Relaxed point defects in Ta3Rb3W13S32 (P-6m2)

Each is one defect in a periodic cell, named by the atoms that it adds and removes. Nearby atoms may have rearranged, and its site needn't be the most stable one. Unless it was free, the lattice is the bulk crystal's, which may come from another functional.

S in place of one W atom (Rb6S65Ta6W25, charge -1, atomic moments summing to 0.8 μB), relaxed in r2SCAN+rVV10:
102
Lattice="6.4044 -11.0928 0 -6.4044 -11.0928 0 0 0 -17.1038" pbc="T T T"
S 3.212 -14.75 -15.551
S 1.627 -12.027 -15.563
S -1.588 -6.51 -15.552
S 0.029 -20.379 -15.537
S -1.566 -17.607 -15.546
S 1.561 -17.598 -15.546
S 0.005 -14.798 -15.548
S -3.205 -14.741 -15.534
S -1.661 -12.06 -15.549
S 4.858 -12.05 -15.521
S -4.815 -12.028 -15.54
S -3.232 -9.27 -15.548
S 3.279 -9.346 -15.543
S -0.079 -9.247 -15.537
S 1.531 -6.435 -15.527
S 0.003 -3.687 -15.541
Rb -0.044 -11.033 -12.902
Rb 3.189 -5.571 -12.87
Rb -3.195 -5.549 -12.881
S -0.008 -20.349 -10.109
S -1.576 -17.588 -10.113
S 1.561 -17.587 -10.114
S -0.008 -14.787 -10.105
S -3.217 -14.746 -10.113
S 3.2 -14.745 -10.112
S -4.825 -12.007 -10.11
S -1.649 -12.029 -10.113
S 1.63 -12.028 -10.115
S 4.807 -12.007 -10.11
S -3.217 -9.245 -10.105
S -0.008 -9.209 -10.112
S 3.2 -9.245 -10.105
S -1.582 -6.484 -10.115
S 1.565 -6.484 -10.115
S -0.008 -3.686 -10.105
W 1.585 -19.431 -8.553
W -0.007 -16.627 -8.553
Ta 3.195 -16.635 -8.553
W -1.602 -13.865 -8.553
W 1.586 -13.863 -8.553
W 4.811 -13.841 -8.553
W -3.235 -11.085 -8.553
Ta -0.008 -11.088 -8.553
W 3.218 -11.085 -8.553
W 6.396 -11.089 -8.553
W -1.622 -8.321 -8.553
W 1.606 -8.321 -8.552
W 4.804 -8.339 -8.553
W -0.008 -5.528 -8.553
Ta 3.194 -5.543 -8.552
W 1.577 -2.749 -8.553
S -0.008 -20.349 -6.996
S -1.576 -17.588 -6.992
S 1.561 -17.587 -6.991
S -0.008 -14.787 -7
S -3.217 -14.746 -6.992
S 3.2 -14.745 -6.993
S -4.825 -12.007 -6.995
S -1.649 -12.029 -6.992
S 1.63 -12.028 -6.99
S 4.807 -12.007 -6.995
S -3.217 -9.245 -7.001
S -0.008 -9.209 -6.993
S 3.2 -9.245 -7
S -1.582 -6.484 -6.99
S 1.565 -6.484 -6.99
S -0.009 -3.686 -7.001
Rb -0.045 -11.033 -4.203
Rb 3.191 -5.569 -4.235
Rb -3.195 -5.55 -4.225
S 0.028 -20.379 -1.569
S -1.566 -17.606 -1.558
S 1.56 -17.598 -1.56
S 0.005 -14.798 -1.558
S 3.212 -14.75 -1.556
S -3.205 -14.742 -1.571
S -1.661 -12.06 -1.557
S -4.815 -12.028 -1.566
S 4.857 -12.05 -1.586
S -3.232 -9.27 -1.559
S 3.275 -9.343 -1.56
S -0.079 -9.247 -1.569
S -1.588 -6.51 -1.554
S 1.532 -6.44 -1.575
S 0.004 -3.688 -1.566
S 1.627 -12.027 -1.542
W -1.533 -19.484 0
Ta -3.217 -16.593 0
W 0 -16.633 -0.001
W -1.597 -13.888 -0.001
W 1.593 -13.871 -0.001
W 3.299 -11.183 -0.001
W -3.243 -11.108 -0.001
Ta -0.049 -11.071 -0.001
W -4.816 -8.361 -0.001
W -1.652 -8.349 -0.001
S 2.296 -7.969 -0.006
Ta -3.205 -5.556 -0.001
W -0.036 -5.495 -0.001
W -1.562 -2.76 -0.002
W 1.587 -2.762 -0.001
W 0.011 -0.022 -0.001

One interstitial Rb atom (Rb13S128Ta12W52, charge +1), relaxed in r2SCAN+rVV10:
205
Lattice="6.4044 -11.0928 8.5519 6.4044 11.0928 8.5519 -12.8088 0 17.1038" pbc="T T T"
W 0 -0.001 0.015
Rb 3.195 -5.526 4.281
Rb 3.186 5.532 4.281
S 4.834 -6.497 6.998
S -0.001 -3.688 6.999
S 3.193 -3.652 6.994
S -1.587 -0.916 6.993
S 1.586 -0.916 6.993
S 4.758 -0.941 6.99
S -0.001 1.833 6.993
S 3.193 1.844 6.998
S 1.565 4.593 6.994
S 4.83 4.604 6.992
Ta -6.4 0.002 8.549
Ta 6.4 0 8.549
W 4.805 -8.339 8.563
W -0.002 -5.529 8.553
Ta 3.198 -5.544 8.555
W 6.405 -5.537 8.554
W -1.585 -2.752 8.552
W 1.582 -2.752 8.553
W 4.81 -2.778 8.552
W -3.175 0.006 8.551
W -0.001 0 8.552
W 3.174 0.004 8.551
W -1.591 2.748 8.552
W 1.591 2.747 8.552
W 4.788 2.764 8.552
Ta 3.2 5.543 8.554
W 6.403 5.558 8.554
W 4.818 8.331 8.563
S 6.404 -9.256 10.118
S 3.202 -9.244 10.113
S 1.569 -6.485 10.116
S 4.836 -6.493 10.117
S -3.196 -3.653 10.11
S -0.002 -3.688 10.106
S 3.194 -3.651 10.113
S 6.404 -3.695 10.107
S -4.76 -0.94 10.109
S -1.588 -0.916 10.11
S 1.586 -0.916 10.11
S 4.759 -0.94 10.11
S -3.194 1.846 10.105
S -0.001 1.833 10.111
S 3.193 1.843 10.105
S 6.402 1.881 10.113
S -1.566 4.594 10.111
S 1.564 4.592 10.113
S 4.831 4.602 10.115
S 3.205 7.435 10.117
S 6.403 7.396 10.113
S 4.813 10.174 10.118
Rb -3.201 -5.539 12.823
Rb 3.201 -5.539 12.833
Rb -6.374 -0.006 12.825
Rb 6.376 -0.006 12.83
Rb -3.192 5.544 12.823
Rb 3.194 5.544 12.832
S 0.003 -9.209 15.539
S 3.211 -9.247 15.55
S -1.569 -6.485 15.539
S 1.573 -6.486 15.542
S 4.838 -6.498 15.545
S -6.403 -3.695 15.549
S -3.193 -3.651 15.542
S 0.002 -3.687 15.55
S 3.196 -3.652 15.545
S 6.404 -3.696 15.55
S 9.612 -3.657 15.548
S -8.043 -0.939 15.548
S -4.759 -0.94 15.546
S -1.586 -0.916 15.545
S 1.588 -0.915 15.545
S 4.76 -0.939 15.546
S 8.043 -0.938 15.548
S -3.193 1.843 15.55
S 0.001 1.833 15.544
S -6.402 1.88 15.543
S 6.402 1.883 15.543
S -4.83 4.602 15.54
S -1.564 4.591 15.542
S 1.567 4.594 15.544
S 4.832 4.606 15.542
S 7.975 4.607 15.544
S 0.002 7.394 15.546
S 3.21 7.44 15.543
S 1.645 10.153 15.542
S 11.208 -0.923 15.57
S 3.194 1.845 15.55
S 9.611 1.847 15.557
W -1.61 -8.325 17.101
W 1.616 -8.326 17.103
W -6.404 -5.537 17.102
Ta -3.198 -5.543 17.101
W 0.002 -5.529 17.103
Ta 3.202 -5.546 17.104
W 6.405 -5.536 17.105
W -7.997 -2.779 17.106
W -4.81 -2.778 17.104
W -1.582 -2.752 17.103
W 1.585 -2.751 17.104
W 4.812 -2.777 17.105
W 7.997 -2.778 17.107
W -9.624 0.007 17.115
Ta -6.399 0 17.106
W -3.174 0.004 17.104
W 0.001 0 17.104
W 3.175 0.006 17.105
Ta 6.4 0.002 17.106
W 9.624 0.009 17.114
W -1.591 2.746 17.103
W 1.591 2.748 17.104
W -8.015 2.765 17.106
W -4.788 2.763 17.104
W 4.788 2.766 17.104
W 8.014 2.768 17.106
Ta -3.2 5.542 17.101
Ta 3.203 5.547 17.103
W 0 5.556 17.102
W -1.592 8.314 17.1
W 1.593 8.315 17.102
S -3.206 -9.246 18.65
S 0.002 -9.21 18.664
S -4.834 -6.497 18.658
S -1.57 -6.485 18.663
S 1.573 -6.486 18.665
S -9.61 -3.657 18.668
S -6.402 -3.698 18.659
S -3.193 -3.652 18.662
S 0.001 -3.688 18.657
S 3.195 -3.653 18.664
S 6.403 -3.698 18.661
S -11.218 -0.919 18.67
S -8.041 -0.942 18.668
S -4.758 -0.941 18.665
S -1.585 -0.916 18.662
S 1.588 -0.915 18.663
S 4.759 -0.939 18.665
S 8.041 -0.941 18.668
S -9.607 1.847 18.665
S -3.192 1.844 18.657
S 0.001 1.833 18.663
S 3.194 1.846 18.658
S -6.401 1.882 18.668
S 6.401 1.884 18.668
S -7.975 4.605 18.666
S -4.829 4.604 18.664
S -1.564 4.592 18.661
S 1.566 4.595 18.662
S 4.831 4.606 18.666
S -3.207 7.436 18.658
S 0.001 7.396 18.657
S -1.638 10.154 18.659
Rb -3.193 -5.526 21.375
Rb -6.405 -0.003 21.38
Rb 6.405 -0.003 21.38
Rb -3.186 5.531 21.375
S -6.405 -9.245 24.123
S -3.206 -9.248 24.109
S -4.836 -6.499 24.099
S -1.571 -6.49 24.094
S -6.407 -3.698 24.101
S -3.198 -3.657 24.092
S 0.001 -3.697 24.094
S 3.2 -3.658 24.09
S -4.768 -0.942 24.091
S -1.591 -0.919 24.09
S 1.592 -0.919 24.089
S 4.768 -0.941 24.09
S -3.202 1.847 24.095
S 0 1.837 24.089
S 3.202 1.849 24.094
S -6.408 1.883 24.092
S -4.834 4.605 24.094
S -1.567 4.598 24.092
S 1.569 4.6 24.091
S -6.406 7.401 24.108
S -3.209 7.438 24.098
S -4.805 10.169 24.123
W -1.584 -2.763 25.645
W 1.586 -2.762 25.644
W -3.185 0.006 25.645
W 0.001 -0.001 25.64
W 3.185 0.008 25.644
W -1.6 2.752 25.645
W 1.6 2.753 25.644
W -4.805 -8.341 25.666
Ta -3.2 -5.548 25.656
W 0.002 -5.535 25.654
W -4.812 -2.779 25.654
W -4.794 2.765 25.654
Ta -3.204 5.545 25.656
W -4.82 8.33 25.666
S -4.837 -6.495 27.219
S -3.194 -3.655 27.213
S 0.002 -3.692 27.203
S -4.766 -0.939 27.211
S -1.599 -0.924 27.189
S 1.601 -0.924 27.188
S -3.198 1.845 27.203
S 0.001 1.847 27.188
S -4.833 4.604 27.218
S -1.568 4.594 27.213
Rb 0.006 0.003 29.932

Ta in place of one W atom (Rb12S128Ta13W51, charge -1), relaxed in r2SCAN+rVV10:
204
Lattice="6.4044 -11.0928 8.5519 6.4044 11.0928 8.5519 -12.8088 0 17.1038" pbc="T T T"
S 4.838 -6.501 6.993
S 0.001 -3.695 6.998
S 3.195 -3.658 6.992
S -1.587 -0.923 6.993
S 1.587 -0.922 6.993
S 4.761 -0.943 6.991
S -0.001 1.826 6.993
S 3.193 1.839 6.998
S 1.564 4.586 6.992
S 4.827 4.594 6.989
W 4.81 -8.349 8.552
Ta 3.202 -5.551 8.552
W 0 -5.537 8.552
W 6.403 -5.532 8.552
W -1.584 -2.759 8.551
W 1.584 -2.758 8.552
W 4.811 -2.78 8.552
W -3.176 -0.002 8.552
W -0.001 -0.007 8.552
W 3.175 -0.001 8.552
Ta 6.404 -0.004 8.552
W -1.592 2.74 8.552
W 1.589 2.741 8.552
W 4.787 2.757 8.552
Ta 3.2 5.537 8.552
W 6.397 5.549 8.552
W 4.811 8.328 8.552
S 3.208 -9.254 10.104
S 6.405 -9.263 10.106
S 1.573 -6.492 10.113
S 4.838 -6.502 10.11
S -3.194 -3.659 10.112
S 0 -3.695 10.105
S 3.195 -3.658 10.112
S 6.404 -3.695 10.108
S -4.761 -0.946 10.112
S -1.588 -0.923 10.11
S 1.587 -0.922 10.11
S 4.761 -0.943 10.112
S -3.195 1.838 10.105
S -0.001 1.826 10.111
S 3.193 1.838 10.106
S 6.403 1.876 10.115
S -1.568 4.586 10.112
S 1.564 4.586 10.112
S 4.827 4.595 10.115
S 3.203 7.429 10.113
S 6.395 7.389 10.106
S 4.806 10.167 10.11
Rb 3.213 -5.552 12.823
Rb -6.405 -0.007 12.843
Rb 6.411 -0.011 12.827
Rb -3.201 5.542 12.832
Rb 3.204 5.546 12.825
S 3.21 -9.255 15.55
S 0.003 -9.218 15.54
S -1.568 -6.495 15.541
S 1.575 -6.495 15.54
S 4.837 -6.507 15.543
S -6.395 -3.712 15.547
S -3.187 -3.663 15.543
S 0.004 -3.698 15.549
S 3.196 -3.662 15.542
S 6.402 -3.706 15.548
S 9.607 -3.664 15.542
S -8.014 -0.966 15.529
S -4.75 -0.949 15.545
S -1.581 -0.925 15.544
S 1.59 -0.924 15.545
S 4.762 -0.947 15.543
S 8.042 -0.949 15.543
S 11.211 -0.926 15.546
S 0.002 1.827 15.545
S -6.398 1.881 15.543
S 6.404 1.876 15.541
S -4.829 4.606 15.542
S -1.565 4.59 15.545
S 1.569 4.588 15.544
S 4.833 4.6 15.541
S 7.978 4.601 15.541
S 0.002 7.39 15.548
S 3.21 7.433 15.543
S 1.644 10.147 15.543
S -3.193 1.839 15.552
S 3.197 1.839 15.55
S 9.613 1.838 15.551
W -1.609 -8.335 17.103
W 1.616 -8.335 17.103
Ta -3.196 -5.555 17.104
Ta 3.202 -5.554 17.103
W -6.395 -5.548 17.103
W 0.004 -5.54 17.103
W 6.402 -5.545 17.104
W -7.986 -2.799 17.104
W -4.802 -2.79 17.104
W -1.577 -2.762 17.104
W 1.587 -2.761 17.103
W 4.81 -2.786 17.104
W 7.992 -2.787 17.104
Ta -9.631 0.003 17.104
Ta -6.391 -0.001 17.104
W -3.166 -0.006 17.103
W 0.004 -0.007 17.103
W 3.177 -0.002 17.104
Ta 6.403 -0.006 17.104
W 9.623 -0.005 17.104
W 12.794 -0.009 17.104
W -1.589 2.743 17.104
W 1.594 2.742 17.103
W -8.009 2.777 17.104
W -4.786 2.766 17.104
W 4.791 2.76 17.104
W 8.017 2.759 17.103
Ta -3.201 5.543 17.104
Ta 3.204 5.541 17.103
W 0.002 5.551 17.103
W -1.59 8.311 17.104
W 1.595 8.309 17.103
Ta 0.002 11.088 17.104
S -3.204 -9.254 18.657
S 0.003 -9.218 18.667
S -4.831 -6.509 18.664
S -1.568 -6.495 18.666
S 1.575 -6.495 18.666
S -9.613 -3.664 18.661
S -6.395 -3.712 18.66
S -3.187 -3.663 18.665
S 0.004 -3.698 18.657
S 3.196 -3.662 18.665
S 6.402 -3.706 18.66
S -8.014 -0.966 18.679
S -11.251 -0.943 18.677
S -4.75 -0.948 18.662
S -1.581 -0.925 18.663
S 1.59 -0.924 18.662
S 4.761 -0.947 18.663
S 8.041 -0.949 18.664
S -3.193 1.839 18.655
S 0.002 1.827 18.662
S 3.196 1.839 18.656
S -9.613 1.878 18.676
S -6.397 1.88 18.665
S 6.404 1.876 18.666
S -7.969 4.613 18.668
S -4.829 4.606 18.666
S -1.565 4.59 18.663
S 1.568 4.588 18.663
S 4.832 4.6 18.666
S -3.206 7.436 18.664
S 0.002 7.39 18.659
S -1.639 10.148 18.664
Rb -3.209 -5.558 21.387
Rb -9.594 -5.543 21.373
Rb -6.403 -0.008 21.368
Rb 6.406 -0.01 21.378
Rb -9.605 5.534 21.373
Rb -3.202 5.55 21.386
Rb 3.193 5.546 21.382
S -6.404 -9.263 24.102
S -3.209 -9.215 24.084
S -4.841 -6.489 24.095
S -1.565 -6.48 24.091
S -6.405 -3.695 24.1
S -3.194 -3.653 24.097
S 0.002 -3.687 24.102
S 3.198 -3.656 24.096
S -4.762 -0.941 24.095
S -1.587 -0.917 24.097
S 1.591 -0.919 24.097
S 4.765 -0.945 24.095
S -3.195 1.842 24.103
S 0.003 1.828 24.097
S 3.2 1.839 24.101
S -6.407 1.876 24.093
S -4.834 4.597 24.095
S -1.564 4.586 24.097
S 1.573 4.584 24.095
S -6.414 7.388 24.102
S -3.209 7.429 24.099
S -4.847 10.15 24.083
W -4.816 -8.33 25.656
Ta -3.199 -5.547 25.656
W 0.004 -5.526 25.656
W -4.811 -2.777 25.656
W -1.583 -2.751 25.656
W 1.587 -2.754 25.656
W -3.176 0.002 25.656
W 0.003 -0.004 25.656
W 3.181 -0.001 25.656
W -1.588 2.741 25.656
W 1.597 2.74 25.655
W -4.793 2.758 25.656
Ta -3.203 5.538 25.656
W -4.831 8.318 25.656
S -4.841 -6.489 27.217
S -3.194 -3.653 27.215
S 0.003 -3.687 27.21
S -4.761 -0.941 27.216
S -1.586 -0.917 27.214
S 1.591 -0.919 27.214
S -3.194 1.842 27.209
S 0.004 1.828 27.215
S -4.833 4.597 27.217
S -1.563 4.586 27.214
